Relaxed structures: Pnma GdScO3(001) on Pnma SrSnO3(001)

1 cell of GdScO3(001) on 1 of SrSnO3(001), with [100] along [100]; the film is strained by +2.2% and −0.4% in the plane and −0.6% along its normal. The learned potential PET-MAD placed the film on the substrate, for up to three pairs of terminations. DFT then relaxed up to 6 Å on each side of the interface, with the rest of the substrate held and the rest of the film rigid, and the same atoms of each slab alone.

The interface (14 Gd, 84 O, 14 Sc, 14 Sn and 14 Sr atoms), relaxed in r2SCAN+rVV10:
140
Lattice="5.7189 0 0 0 8.081 0 0 0 51.2" pbc="T T F"
O 1.72 4.113 6.687
O 1.72 8.008 6.688
O 5.391 2.02 7.265
Sr 2.829 2.022 7.404
Sr 2.865 6.062 7.607
Sn 0.104 0.051 7.772
Sn 0.104 3.989 7.771
O 5.427 6.061 7.864
O 4.044 0.218 8.825
O 4.045 3.822 8.826
O 1.123 0.256 9.494
O 1.123 3.783 9.493
O 2.738 6.06 10.139
Sn 2.858 -0.001 10.534
Sn 2.857 4.04 10.533
Sr 5.521 2.021 10.587
Sr 0.133 6.061 10.584
O 2.976 2.02 10.921
O 4.475 4.323 11.791
O 4.475 7.799 11.791
O 1.615 4.323 12.166
O 1.615 7.799 12.166
O 0.071 2.02 13.028
Sn 0 0 13.408
Sr 2.712 2.02 13.438
Sn 0 4.04 13.408
Sr 3.007 6.061 13.379
O 5.648 6.061 13.789
O 4.103 0.282 14.651
O 4.103 3.758 14.651
O 1.244 0.282 15.025
O 1.244 3.758 15.025
O 2.789 6.061 15.887
Sr 5.571 2.02 16.238
Sn 2.859 0 16.267
Sn 2.859 4.04 16.267
Sr 0.148 6.061 16.297
O 2.93 2.02 16.648
O 4.475 4.323 17.51
O 4.475 7.799 17.51
O 1.615 4.323 17.884
O 1.615 7.799 17.884
O 0.071 2.02 18.746
Sn 0 0 19.127
Sn 0 4.04 19.127
Sr 3.007 6.061 19.098
Sr 2.712 2.02 19.156
O 5.648 6.061 19.507
O 4.103 0.282 20.369
O 4.103 3.758 20.369
O 1.247 0.284 20.741
O 1.247 3.756 20.741
O 2.768 6.061 21.584
Sr 5.554 2.02 21.914
Sn 2.859 4.047 21.988
Sr 0.169 6.061 21.989
Sn 2.859 8.075 21.988
O 2.945 2.02 22.355
O 4.485 4.375 23.203
O 4.485 7.747 23.203
O 1.618 4.356 23.616
O 1.618 7.766 23.616
O 0.117 2.021 24.352
Sn 5.704 0.017 24.832
Sr 2.635 2.02 24.837
Sn 5.704 4.024 24.832
Sr 3.054 6.061 24.766
O 5.64 6.061 25.387
O 4.097 0.425 26.001
O 4.097 3.616 26.001
O 1.103 0.399 26.524
O 1.102 3.643 26.525
O 2.601 6.061 27.119
Gd 5.396 2.021 27.47
Sc 2.891 4.06 27.61
Sc 2.891 8.061 27.61
Gd 0.386 6.061 27.722
O 3.173 2.021 28.218
O 4.616 4.584 28.669
O 4.615 7.538 28.67
O 1.752 4.546 29.279
O 1.752 7.575 29.279
O 0.302 2.02 29.603
Gd 3.231 6.061 30.162
Sc 0.017 0 30.311
Sc 0.017 4.041 30.311
Gd 2.515 2.021 30.419
O 5.444 6.061 30.978
O 4.014 0.555 31.375
O 4.014 3.486 31.375
O 1.16 0.593 31.935
O 1.16 3.448 31.934
O 2.571 6.061 32.313
Gd 5.37 2.021 32.872
Sc 2.866 0 33.01
Sc 2.866 4.041 33.01
Gd 0.362 6.061 33.149
O 3.16 2.021 33.706
O 4.571 4.634 34.085
O 4.572 7.489 34.085
O 1.712 4.635 34.643
O 1.713 7.488 34.643
O 0.302 2.02 35.022
Gd 3.221 6.061 35.581
Sc 0.006 4.042 35.719
Sc 0.007 8.079 35.719
Gd 2.51 2.02 35.857
O 5.431 6.061 36.415
O 4.02 0.593 36.794
O 4.018 3.448 36.794
O 1.16 0.593 37.352
O 1.16 3.448 37.352
O 2.571 6.061 37.73
Gd 5.37 2.021 38.29
Sc 2.866 0 38.427
Sc 2.866 4.041 38.427
Gd 0.362 6.061 38.566
O 3.16 2.021 39.124
O 4.571 4.634 39.503
O 4.572 7.489 39.502
O 1.714 4.652 40.044
O 1.715 7.474 40.045
O 0.323 2.021 40.408
Gd 3.232 6.063 40.97
Sc 0.029 0.019 41.115
Sc 0.031 4.02 41.114
Gd 2.491 2.017 41.294
O 5.378 6.061 41.798
O 3.954 0.474 42.056
O 3.959 3.555 42.057
O 1.204 0.576 42.724
O 1.209 3.462 42.721
O 2.483 6.06 43.518
Sc 3.071 0.047 43.794
Gd 5.43 2.023 43.76
Sc 3.072 3.994 43.788
Gd 0.192 6.063 43.867
O 3.189 2.02 44.276
O 4.934 4.234 44.558
O 4.93 7.885 44.562

The strained slab of Pnma GdScO3(001) alone (14 Gd, 42 O and 14 Sc atoms), relaxed in r2SCAN+rVV10:
70
Lattice="5.7189 0 0 0 8.081 0 0 0 30.72" pbc="T T F"
O 0.839 0.19 6.466
O 0.839 3.852 6.466
O 2.589 6.061 6.813
Gd 5.544 2.021 7.175
Sc 2.683 4.081 7.266
Gd 0.318 6.061 7.265
Sc 2.683 8.042 7.266
O 3.223 2.021 7.551
O 4.537 4.578 8.317
O 4.537 7.545 8.317
O 1.788 4.484 8.999
O 1.789 7.639 8.999
O 0.325 2.021 9.275
Gd 3.244 6.061 9.773
Sc 5.71 4.058 9.95
Sc 5.71 8.065 9.95
Gd 2.516 2.021 10.062
O 5.45 6.061 10.61
O 4.023 0.577 11.021
O 4.023 3.466 11.021
O 1.167 0.593 11.575
O 1.167 3.448 11.575
O 2.578 6.062 11.953
Gd 5.377 2.021 12.513
Sc 2.873 0 12.65
Sc 2.873 4.042 12.65
Gd 0.37 6.061 12.789
O 3.168 2.021 13.347
O 4.579 4.634 13.726
O 4.58 7.489 13.725
O 1.719 4.636 14.283
O 1.72 7.488 14.284
O 0.309 2.021 14.662
Gd 3.228 6.061 15.221
Sc 0.013 4.043 15.359
Sc 0.014 8.08 15.359
Gd 2.517 2.021 15.497
O 5.438 6.061 16.056
O 4.027 0.594 16.434
O 4.025 3.449 16.434
O 1.167 0.593 16.993
O 1.167 3.448 16.992
O 2.578 6.062 17.371
Gd 5.377 2.021 17.93
Sc 2.873 0 18.067
Sc 2.873 4.042 18.068
Gd 0.37 6.061 18.206
O 3.168 2.021 18.764
O 4.579 4.634 19.143
O 4.58 7.489 19.143
O 1.721 4.652 19.685
O 1.722 7.474 19.685
O 0.33 2.022 20.048
Gd 3.239 6.064 20.61
Sc 0.036 0.019 20.756
Sc 0.038 4.021 20.755
Gd 2.498 2.017 20.935
O 5.385 6.062 21.438
O 3.961 0.475 21.696
O 3.966 3.555 21.697
O 1.211 0.577 22.364
O 1.216 3.462 22.361
O 2.49 6.061 23.158
Sc 3.079 0.047 23.434
Gd 5.437 2.024 23.4
Sc 3.08 3.994 23.429
Gd 0.199 6.064 23.507
O 3.197 2.021 23.916
O 4.941 4.234 24.198
O 4.938 7.886 24.203

The interface (14 Gd, 84 O, 14 Sc, 14 Sn and 14 Sr atoms), relaxed in r2SCAN+rVV10:
140
Lattice="5.7189 0 0 0 8.081 0 0 0 51.2" pbc="T T F"
O 3.877 4.15 6.607
O 1.741 7.946 6.709
O 0.167 2.074 7.373
Sr 2.769 2.086 7.505
Sr 2.857 6.077 7.7
Sn 0.165 0.056 7.837
Sn 5.439 4.011 7.797
O 5.6 6.061 8.043
O 4.072 0.272 8.818
O 1.373 3.887 9.107
O 4.222 3.526 9.282
O 1.148 0.187 9.579
O 2.856 6.059 10.228
Sn 2.881 0.006 10.611
Sr 5.653 2.052 10.645
Sn 2.849 4.03 10.625
Sr 0.142 6.07 10.653
O 2.812 2.007 11.036
O 4.475 4.323 11.871
O 4.475 7.799 11.871
O 1.615 4.323 12.246
O 1.615 7.799 12.246
O 0.071 2.02 13.108
Sn 0 0 13.488
Sr 2.712 2.02 13.517
Sn 0 4.04 13.488
Sr 3.007 6.061 13.459
O 5.648 6.061 13.869
O 4.103 0.282 14.73
O 4.103 3.758 14.73
O 1.244 0.282 15.105
O 1.244 3.758 15.105
O 2.789 6.061 15.967
Sn 2.859 0 16.347
Sr 5.571 2.02 16.318
Sn 2.859 4.04 16.347
Sr 0.148 6.061 16.376
O 2.93 2.02 16.728
O 4.475 4.323 17.589
O 4.475 7.799 17.589
O 1.615 4.323 17.964
O 1.615 7.799 17.964
O 0.071 2.02 18.826
Sn 0 0 19.206
Sr 2.712 2.02 19.235
Sn 0 4.04 19.206
Sr 3.007 6.061 19.177
O 5.648 6.061 19.587
O 4.103 0.282 20.448
O 4.103 3.758 20.448
O 1.248 0.284 20.821
O 1.248 3.756 20.821
O 2.767 6.061 21.663
Sr 5.554 2.02 21.993
Sn 2.86 4.047 22.068
Sr 0.167 6.061 22.067
Sn 2.86 8.074 22.068
O 2.945 2.02 22.434
O 4.485 4.375 23.286
O 4.485 7.746 23.286
O 1.616 4.356 23.696
O 1.616 7.765 23.696
O 0.118 2.02 24.431
Sr 3.052 6.061 24.847
Sn 5.704 0.018 24.912
Sr 2.637 2.02 24.916
Sn 5.704 4.023 24.912
O 5.639 6.061 25.466
O 4.098 0.426 26.082
O 4.098 3.615 26.082
O 1.102 0.395 26.604
O 1.101 3.645 26.604
O 2.601 6.061 27.201
Gd 5.396 2.02 27.551
Sc 2.89 4.059 27.694
Sc 2.89 8.062 27.694
Gd 0.382 6.06 27.798
O 3.167 2.02 28.295
O 4.613 4.583 28.752
O 4.613 7.538 28.752
O 1.751 4.542 29.36
O 1.751 7.579 29.361
O 0.296 2.02 29.687
Gd 3.229 6.06 30.243
Sc 0.015 4.042 30.396
Sc 0.015 8.079 30.395
Gd 2.513 2.02 30.497
O 5.445 6.06 31.058
O 4.011 0.553 31.457
O 4.011 3.487 31.458
O 1.158 0.592 32.019
O 1.158 3.447 32.018
O 2.569 6.06 32.397
Gd 5.369 2.02 32.956
Sc 2.865 4.04 33.094
Sc 2.865 8.08 33.093
Gd 0.361 6.06 33.232
O 3.159 2.019 33.79
O 4.57 4.633 34.169
O 4.571 7.488 34.169
O 1.71 4.634 34.727
O 1.711 7.487 34.727
O 0.3 2.019 35.106
Gd 3.22 6.06 35.664
Sc 0.005 4.041 35.803
Sc 0.005 8.079 35.803
Gd 2.508 2.019 35.941
O 5.429 6.06 36.499
O 4.019 0.592 36.878
O 4.016 3.447 36.878
O 1.158 0.592 37.436
O 1.158 3.447 37.436
O 2.569 6.06 37.814
Gd 5.369 2.02 38.374
Sc 2.865 4.04 38.511
Sc 2.865 8.08 38.511
Gd 0.361 6.06 38.65
O 3.159 2.019 39.208
O 4.57 4.633 39.587
O 4.571 7.488 39.586
O 1.713 4.651 40.128
O 1.713 7.473 40.129
O 0.322 2.02 40.491
Gd 3.231 6.062 41.054
Sc 0.028 0.018 41.199
Sc 0.029 4.019 41.198
Gd 2.489 2.016 41.378
O 5.376 6.06 41.882
O 3.953 0.473 42.14
O 3.958 3.554 42.141
O 1.202 0.576 42.808
O 1.207 3.461 42.805
O 2.481 6.059 43.602
Gd 5.429 2.022 43.844
Sc 3.07 0.046 43.878
Sc 3.071 3.993 43.872
Gd 0.191 6.062 43.951
O 3.188 2.019 44.36
O 4.933 4.233 44.642
O 4.929 7.884 44.646
